Relaxed crystal structures

PbBi2F8 (C2/m), relaxed in r2SCAN+rVV10:
{"group": "C2/m", "cell": {"a": 7.098, "b": 10.548, "c": 4.31, "beta": 102.76}, "sites": [["Pb", "2a", 0, 0, 0], ["Bi", "4h", 0, 0.3212, 0.5], ["F", "4g", 0, 0.2419, 0], ["F", "4i", 0.3683, 0, 0.188], ["F", "8j", 0.1865, 0.1345, 0.5763]]}

PbBi2O6 (P-31m), relaxed in r2SCAN+rVV10:
{"group": "P-31m", "cell": {"a": 5.6, "c": 5.222}, "sites": [["Pb", "1a", 0, 0, 0], ["Bi", "2d", "1/3", "2/3", 0.5], ["O", "6k", 0.3704, 0, 0.2786]]}

KPb2BiO6 (C2/m), relaxed in r2SCAN+rVV10:
{"group": "C2/m", "cell": {"a": 5.933, "b": 10.231, "c": 6.689, "beta": 106.7}, "sites": [["Bi", "2a", 0, 0, 0], ["Pb", "4g", 0, 0.3319, 0], ["K", "2d", 0, 0.5, 0.5], ["O", "4i", 0.7002, 0, 0.1729], ["O", "8j", 0.237, 0.1739, 0.1721]]}

PbBiTh4N4 (P4/mmm), relaxed in r2SCAN+rVV10:
{"group": "P4/mmm", "cell": {"a": 4.04, "c": 14.266}, "sites": [["Pb", "1a", 0, 0, 0], ["Bi", "1d", 0.5, 0.5, 0.5], ["N", "4i", 0, 0.5, 0.2524], ["Th", "2h", 0.5, 0.5, 0.1707], ["Th", "2g", 0, 0, 0.3327]]}

PbBiTh4N4 (P4/mmm), relaxed in PBEsol:
{"group": "P4/mmm", "cell": {"a": 4.017, "c": 14.101}, "sites": [["Pb", "1a", 0, 0, 0], ["Bi", "1d", 0.5, 0.5, 0.5], ["N", "4i", 0, 0.5, 0.2523], ["Th", "2h", 0.5, 0.5, 0.1701], ["Th", "2g", 0, 0, 0.3333]]}

PbC8Bi (Pmmm), relaxed in r2SCAN+rVV10:
{"group": "Pmmm", "cell": {"a": 4.883, "b": 4.242, "c": 7.527}, "sites": [["Pb", "1c", 0, 0, 0.5], ["Bi", "1h", 0.5, 0.5, 0.5], ["C", "2m", 0, 0.3334, 0], ["C", "2o", 0.5, 0.3335, 0], ["C", "4y", 0.2502, 0.1666, 0]]}

MnNiPbBi (P3m1), relaxed in r2SCAN+rVV10:
{"group": "P3m1", "cell": {"a": 4.265, "c": 5.307}, "sites": [["Ni", "1a", 0, 0, 0], ["Mn", "1a", 0, 0, 0.5009], ["Bi", "1b", "1/3", "2/3", 0.2169], ["Pb", "1c", "2/3", "1/3", 0.7784]]}

PbBiU4N4 (P4/mmm), relaxed in r2SCAN+rVV10:
{"group": "P4/mmm", "cell": {"a": 3.892, "c": 12.697}, "sites": [["Pb", "1a", 0, 0, 0], ["Bi", "1d", 0.5, 0.5, 0.5], ["N", "4i", 0, 0.5, 0.253], ["U", "2h", 0.5, 0.5, 0.1646], ["U", "2g", 0, 0, 0.3433]]}

Ni8PbBi (Cm), relaxed in r2SCAN+rVV10:
{"group": "Cm", "cell": {"a": 7.647, "b": 3.519, "c": 10.815, "beta": 90.88}, "sites": [["Ni", "2a", 0, 0, 0], ["Ni", "2a", 0.6963, 0, 0.0665], ["Ni", "2a", 0.4, 0, 0.1373], ["Ni", "2a", 0.1013, 0, 0.2107], ["Ni", "2a", 0.8021, 0, 0.2799], ["Ni", "2a", 0.5038, 0, 0.3522], ["Ni", "2a", 0.2067, 0, 0.4242], ["Ni", "2a", 0.9033, 0, 0.4927], ["Bi", "2a", 0.6013, 0, 0.6104], ["Pb", "2a", 0.3, 0, 0.8757]]}

Ni5PbGeBi (I4mm), relaxed in r2SCAN+rVV10:
{"group": "I4mm", "cell": {"a": 3.536, "c": 20.702}, "sites": [["Ni", "2a", 0, 0, 0], ["Ge", "2a", 0, 0, 0.4988], ["Ni", "4b", 0, 0.5, 0.0826], ["Ni", "4b", 0, 0.5, 0.9172], ["Bi", "2a", 0, 0, 0.1766], ["Pb", "2a", 0, 0, 0.8195]]}

PbBiTh4N4 (Cmmm), relaxed in r2SCAN+rVV10:
{"group": "Cmmm", "cell": {"a": 5.708, "b": 14.287, "c": 5.716}, "sites": [["Pb", "2a", 0, 0, 0], ["Bi", "2c", 0.5, 0, 0.5], ["Th", "4i", 0, 0.3306, 0], ["Th", "4j", 0, 0.1688, 0.5], ["N", "8m", 0.25, 0.25, 0.2507]]}

PbBiTh4N4 (Cmme), relaxed in r2SCAN+rVV10:
{"group": "Cmme", "cell": {"a": 14.267, "b": 5.711, "c": 11.444}, "sites": [["Pb", "4g", 0, 0.25, 0.1148], ["Bi", "4g", 0, 0.25, 0.6351], ["Th", "8n", 0.1684, 0.25, 0.3752], ["Th", "8n", 0.1697, 0.25, 0.8748], ["N", "4a", 0.25, 0, 0], ["N", "4b", 0.25, 0, 0.5], ["N", "8l", 0.25, 0, 0.2514]]}

PbBiTh4N4 (P-3m1), relaxed in r2SCAN+rVV10:
{"group": "P-3m1", "cell": {"a": 3.983, "c": 16.558}, "sites": [["Pb", "1a", 0, 0, 0], ["Bi", "1b", 0, 0, 0.5], ["Th", "2d", "1/3", "2/3", 0.1656], ["Th", "2d", "1/3", "2/3", 0.6562], ["N", "2d", "1/3", "2/3", 0.3096], ["N", "2d", "1/3", "2/3", 0.8011]]}
